Relaxed structures: P21/c La2SiO5(10-1) on Pnma Sr3GeO(100)

1 cell of La2SiO5(10-1) on 1 of Sr3GeO(100), with [010] along [001]; the film is strained by +4.0% and −5.0% in the plane and +0.4% along its normal. The learned potential PET-MAD placed the film on the substrate, for up to three pairs of terminations. DFT then relaxed up to 6 Å on each side of the interface, with the rest of the substrate held and the rest of the film rigid, and the same atoms of each slab alone.

The interface (14 Ge, 24 La, 74 O, 12 Si and 42 Sr atoms), relaxed in r2SCAN+rVV10:
166
Lattice="7.1282 0 0 0 10.0686 0 0 0 57.6" pbc="T T F"
Sr 1.279 0.061 6.949
Sr 1.278 4.978 6.947
Sr 3.939 2.519 8.024
O 3.374 0.057 8.245
O 3.373 4.974 8.241
Sr 3.493 7.553 8.277
Ge 0.22 7.553 8.367
Ge 0.11 2.516 8.474
Sr 5.58 5.208 9.697
Sr 5.577 9.895 9.699
Sr 2.047 0.258 10.311
Sr 2.046 4.777 10.309
Ge 3.642 7.553 11.661
O 7.118 0.014 11.799
Sr 6.74 2.518 11.79
O 7.119 5.019 11.798
Sr 0.336 7.552 11.772
Ge 3.582 2.519 11.973
Sr 5.174 5.329 13.395
Sr 5.174 9.774 13.395
Sr 1.61 0.295 13.737
Sr 1.61 4.74 13.737
Ge 7.101 7.551 15.228
O 3.564 0 15.345
Sr 3.969 2.517 15.3
O 3.564 5.034 15.345
Sr 3.159 7.551 15.39
Ge 0.027 2.517 15.462
Sr 5.518 5.329 16.953
Sr 5.518 9.774 16.953
Sr 1.954 0.295 17.295
Sr 1.954 4.74 17.295
Ge 3.591 7.551 18.786
O 0 0 18.903
Sr 6.723 2.517 18.858
O 0 5.034 18.903
Sr 0.405 7.551 18.948
Ge 3.537 2.517 19.021
Sr 5.174 5.329 20.512
Sr 5.174 9.774 20.512
Sr 1.61 0.295 20.854
Sr 1.61 4.74 20.854
Ge 7.101 7.551 22.345
Sr 3.969 2.517 22.417
O 3.564 0 22.462
O 3.564 5.034 22.462
Sr 3.159 7.551 22.507
Ge 0.027 2.517 22.579
Sr 5.518 5.329 24.07
Sr 5.518 9.774 24.07
Sr 1.954 0.295 24.412
Sr 1.954 4.74 24.412
Ge 3.55 7.568 25.803
O 0.011 5.053 25.998
Sr 0.406 7.564 25.999
O 7.127 10.059 26.042
Sr 6.793 2.51 26.078
Ge 3.514 2.5 26.159
Sr 5.064 5.358 27.446
Sr 5.06 9.716 27.529
Sr 1.549 4.922 28.11
Sr 1.577 0.131 28.158
Ge 7.076 7.567 29.343
Sr 3.713 2.54 29.406
O 3.674 5.083 29.389
Ge 7.005 2.642 29.625
O 3.688 10.001 29.598
Sr 3.174 7.486 29.936
Sr 5.664 5.237 30.763
Sr 5.904 9.981 30.805
O 3.796 7.136 32.429
O 0.49 0.609 32.533
La 0.864 3.048 32.88
O 2.588 4.716 32.925
O 6.298 4.729 33.084
O 5.25 9.556 33.21
La 2.605 9.525 33.3
Si 2.94 6.213 33.493
Si 6.575 0.265 33.758
La 4.471 3.448 33.919
La 6.138 7.016 33.863
O 2.745 1.76 33.979
O 1.697 7.113 34.023
O 6.24 1.71 34.446
O 0.337 9.304 34.636
O 4.058 5.867 34.684
O 3.145 9.37 35.591
O 6.892 5.817 35.9
O 1.049 3.377 36.033
O 4.423 3.264 36.217
O 5.483 8.024 36.184
La 2.674 1.632 36.486
La 1.059 8.049 36.517
Si 4.227 8.864 36.739
Si 0.662 4.773 36.792
La 6.291 1.958 37.019
La 4.611 5.595 37.07
O 0.912 0.355 37.379
O 1.919 5.609 37.367
O 4.589 0.186 37.538
O 3.316 7.859 37.648
O 6.687 4.272 37.93
O 0.509 7.928 38.828
O 3.886 4.316 39.121
O 2.602 1.937 39.155
O 5.27 6.624 39.338
O 6.29 1.766 39.393
La 2.576 6.618 39.679
La 0.91 0.194 39.761
Si 6.549 7.386 39.944
Si 2.983 3.288 40.01
La 4.473 0.416 40.193
La 6.138 4.058 40.274
O 1.703 4.048 40.616
O 2.724 8.91 40.564
O 0.325 6.361 40.837
O 6.165 8.739 40.794
O 4.069 2.746 41.129
O 3.122 6.399 42.023
O 6.867 2.791 42.318
O 1.031 0.416 42.353
O 5.492 5.105 42.535
O 4.47 0.238 42.591
La 1.053 5.094 42.878
La 2.718 8.736 42.955
Si 4.21 5.862 43.141
Si 0.645 1.765 43.208
La 6.285 8.959 43.39
La 4.617 2.528 43.471
O 1.924 2.527 43.814
O 0.905 7.385 43.76
O 3.307 4.838 44.037
O 4.592 7.215 43.991
O 6.687 1.222 44.325
O 0.509 4.878 45.223
O 3.886 1.266 45.515
O 2.602 8.955 45.55
O 5.292 3.538 45.752
O 6.277 8.772 45.788
La 2.594 3.537 46.045
La 0.904 7.199 46.148
Si 6.564 4.319 46.349
Si 2.974 0.246 46.395
La 4.481 7.456 46.605
La 6.176 1.031 46.698
O 2.736 5.852 46.91
O 1.706 1.027 46.995
O 0.352 3.268 47.196
O 6.169 5.685 47.192
O 4.047 9.773 47.53
O 3.156 3.291 48.349
O 0.942 7.39 48.693
O 6.835 9.858 48.715
O 5.583 2.08 48.959
O 4.388 7.293 49.009
La 2.678 5.602 49.225
La 1.163 2.061 49.297
Si 4.28 2.855 49.508
Si 0.581 8.761 49.572
La 6.288 5.933 49.758
La 4.446 9.593 49.817
O 0.874 4.367 49.955
O 1.951 9.489 50.033
O 4.582 4.319 50.178
O 3.417 1.77 50.361
O 6.612 8.203 50.661

The strained slab of P21/c La2SiO5(10-1) alone (24 La, 60 O and 12 Si atoms), relaxed in r2SCAN+rVV10:
96
Lattice="7.1282 0 0 0 10.0686 0 0 0 32" pbc="T T F"
O 0.572 0.955 6.906
O 3.792 7.367 7.2
O 2.618 4.822 7.372
O 5.231 9.744 7.523
O 6.322 4.769 7.619
La 0.912 3.21 7.821
La 2.751 9.607 7.751
Si 6.606 0.385 7.997
Si 2.917 6.288 8.052
La 6.034 7.076 8.274
La 4.511 3.543 8.358
O 2.817 1.843 8.552
O 1.604 7.068 8.577
O 0.352 9.349 8.843
O 6.255 1.755 8.89
O 4.03 5.853 9.223
O 3.139 9.42 10.038
O 1.033 3.46 10.379
O 6.847 5.875 10.38
O 5.499 8.114 10.578
O 4.449 3.29 10.667
La 1.023 8.115 10.881
La 2.717 1.677 10.969
Si 0.643 4.827 11.227
Si 4.225 8.895 11.173
La 6.295 1.957 11.433
La 4.616 5.608 11.531
O 0.911 0.372 11.785
O 1.92 5.614 11.81
O 4.584 0.212 11.989
O 3.322 7.874 12.064
O 6.697 4.267 12.358
O 0.519 7.923 13.256
O 3.896 4.311 13.548
O 2.612 1.932 13.583
O 6.3 1.761 13.821
O 5.279 6.619 13.766
La 2.586 6.613 14.107
La 0.92 0.188 14.188
Si 2.993 3.282 14.438
Si 6.559 7.381 14.371
La 4.483 0.411 14.62
La 6.148 4.053 14.702
O 1.713 4.043 15.043
O 2.734 8.905 14.992
O 6.175 8.734 15.222
O 0.335 6.356 15.265
O 4.079 2.74 15.556
O 3.132 6.394 16.451
O 6.877 2.786 16.746
O 1.041 0.411 16.78
O 4.48 0.233 17.019
O 5.502 5.1 16.962
La 1.063 5.089 17.306
La 2.728 8.731 17.383
Si 0.655 1.76 17.636
Si 4.22 5.856 17.569
La 6.295 8.954 17.818
La 4.627 2.523 17.899
O 1.934 2.522 18.241
O 0.915 7.379 18.188
O 4.602 7.21 18.419
O 3.317 4.833 18.465
O 6.697 1.217 18.753
O 0.519 4.872 19.65
O 3.896 1.261 19.943
O 2.612 8.95 19.978
O 5.301 3.533 20.18
O 6.287 8.766 20.216
La 2.604 3.532 20.473
La 0.913 7.194 20.575
Si 2.984 0.241 20.822
Si 6.574 4.314 20.776
La 4.49 7.451 21.033
La 6.186 1.026 21.126
O 2.745 5.847 21.337
O 1.716 1.021 21.423
O 0.361 3.263 21.623
O 6.179 5.679 21.62
O 4.057 9.768 21.958
O 3.166 3.286 22.776
O 0.952 7.385 23.121
O 6.845 9.853 23.143
O 5.593 2.075 23.387
O 4.398 7.288 23.436
La 1.173 2.055 23.724
La 2.688 5.597 23.653
Si 4.29 2.85 23.936
Si 0.591 8.756 24
La 6.298 5.928 24.186
La 4.456 9.588 24.245
O 0.884 4.362 24.383
O 1.961 9.484 24.46
O 4.592 4.313 24.606
O 3.427 1.765 24.789
O 6.622 8.198 25.089

The interface (14 Ge, 24 La, 74 O, 12 Si and 42 Sr atoms), relaxed in r2SCAN+rVV10:
166
Lattice="7.1282 0 0 0 10.0686 0 0 0 57.6" pbc="T T F"
Sr 1.11 0.029 7.008
Sr 6.179 5.039 6.951
Sr 3.358 7.479 8.146
Sr 3.781 2.507 8.168
O 4.014 5.009 8.184
O 3.233 10.053 8.257
Ge 0.01 2.479 8.501
Ge 0.103 7.492 8.472
Sr 5.468 9.826 9.767
Sr 1.79 4.812 10.014
Sr 5.325 5.294 10.181
Sr 1.973 0.207 10.344
Sr 6.764 2.494 11.818
Ge 3.589 7.576 11.752
Ge 3.527 2.583 11.939
O 0.009 5.019 11.881
Sr 0.384 7.553 11.883
O 7.096 10.065 11.873
Sr 5.174 5.329 13.461
Sr 5.174 9.774 13.461
Sr 1.61 0.295 13.803
Sr 1.61 4.74 13.803
Ge 7.101 7.551 15.294
O 3.564 0 15.411
Sr 3.969 2.517 15.366
O 3.564 5.034 15.411
Ge 0.027 2.517 15.528
Sr 3.159 7.551 15.456
Sr 5.518 5.329 17.019
Sr 5.518 9.774 17.019
Sr 1.954 0.295 17.361
Sr 1.954 4.74 17.361
Sr 6.723 2.517 18.924
Ge 3.591 7.551 18.852
O 0 0 18.969
O 0 5.034 18.969
Sr 0.405 7.551 19.014
Ge 3.537 2.517 19.086
Sr 5.174 5.329 20.577
Sr 5.174 9.774 20.577
Sr 1.61 0.295 20.919
Sr 1.61 4.74 20.919
Ge 7.101 7.551 22.41
O 3.564 0 22.527
Sr 3.969 2.517 22.482
O 3.564 5.034 22.527
Ge 0.027 2.517 22.645
Sr 3.159 7.551 22.572
Sr 5.518 5.329 24.136
Sr 5.518 9.774 24.136
Sr 1.954 0.295 24.477
Sr 1.954 4.74 24.477
Sr 6.764 2.518 26.013
O 7.124 5.037 26.048
O 0.014 0.013 26.076
Ge 3.577 2.492 26.129
Ge 3.602 7.511 26.081
Sr 0.332 7.581 26.202
Sr 5.114 10.002 27.59
Sr 1.842 4.706 27.723
Sr 5.33 5.183 27.94
Sr 1.704 0.313 28.212
Ge 7.02 2.554 29.472
Ge 0.049 7.495 29.541
O 3.27 5.056 29.56
Sr 3.361 7.527 29.573
O 3.761 0.057 29.665
Sr 3.832 2.715 30.03
Sr 5.964 10.05 30.808
Sr 1 4.919 30.937
O 3.648 3.021 32.578
O 0.421 9.598 32.657
O 2.46 5.495 32.964
O 5.125 0.649 33.153
O 6.36 5.514 33.182
La 2.545 0.759 33.307
La 0.802 7.293 33.313
Si 2.85 4.026 33.597
La 6.03 3.281 33.801
Si 6.445 10.035 33.798
La 4.447 6.774 33.871
O 1.579 3.189 34.133
O 2.729 8.494 34.081
O 6.11 8.616 34.55
O 0.173 1.047 34.636
O 3.997 4.444 34.712
O 3.053 0.912 35.612
O 6.795 4.461 35.951
O 0.942 6.904 35.99
O 5.375 2.275 36.217
O 4.364 6.995 36.188
La 0.939 2.249 36.526
La 2.639 8.642 36.536
Si 4.121 1.435 36.767
Si 0.573 5.519 36.808
La 4.544 4.694 37.093
La 6.204 8.345 37.057
O 1.852 4.722 37.383
O 0.835 9.92 37.391
O 4.495 0.046 37.575
O 3.208 2.437 37.675
O 6.616 6.04 37.955
O 0.438 2.385 38.853
O 3.815 5.996 39.145
O 2.531 8.376 39.18
O 5.198 3.688 39.363
O 6.219 8.547 39.418
La 2.505 3.695 39.704
La 0.839 0.051 39.786
Si 6.478 2.926 39.969
Si 2.912 7.025 40.035
La 4.402 9.897 40.218
La 6.067 6.255 40.299
O 2.652 1.403 40.589
O 1.632 6.265 40.641
O 6.094 1.573 40.819
O 0.254 3.951 40.862
O 3.998 7.567 41.153
O 3.051 3.913 42.048
O 6.796 7.522 42.343
O 0.959 9.897 42.378
O 4.399 0.006 42.616
O 5.421 5.207 42.56
La 0.982 5.219 42.903
La 2.647 1.577 42.98
Si 4.138 4.451 43.166
Si 0.574 8.548 43.233
La 6.214 1.354 43.415
La 4.546 7.784 43.496
O 0.834 2.928 43.785
O 1.853 7.786 43.839
O 4.521 3.097 44.016
O 3.235 5.474 44.062
O 6.616 9.091 44.35
O 0.438 5.435 45.248
O 3.815 9.046 45.54
O 2.531 1.357 45.575
O 6.205 1.541 45.813
O 5.22 6.775 45.777
La 2.522 6.776 46.07
La 0.832 3.114 46.172
Si 6.493 5.993 46.373
Si 2.903 10.067 46.42
La 4.409 2.857 46.63
La 6.105 9.282 46.723
O 2.664 4.46 46.935
O 1.635 9.286 47.02
O 6.098 4.628 47.217
O 0.28 7.045 47.221
O 3.975 0.54 47.555
O 3.084 7.021 48.374
O 6.764 0.454 48.74
O 0.871 2.922 48.718
O 4.317 3.019 49.033
O 5.512 8.232 48.984
La 2.607 4.71 49.25
La 1.091 8.252 49.321
Si 4.208 7.457 49.533
Si 0.51 1.551 49.597
La 4.374 0.72 49.842
La 6.216 4.38 49.783
O 0.803 5.945 49.98
O 1.879 0.823 50.058
O 4.511 5.994 50.203
O 3.346 8.542 50.386
O 6.54 2.11 50.686
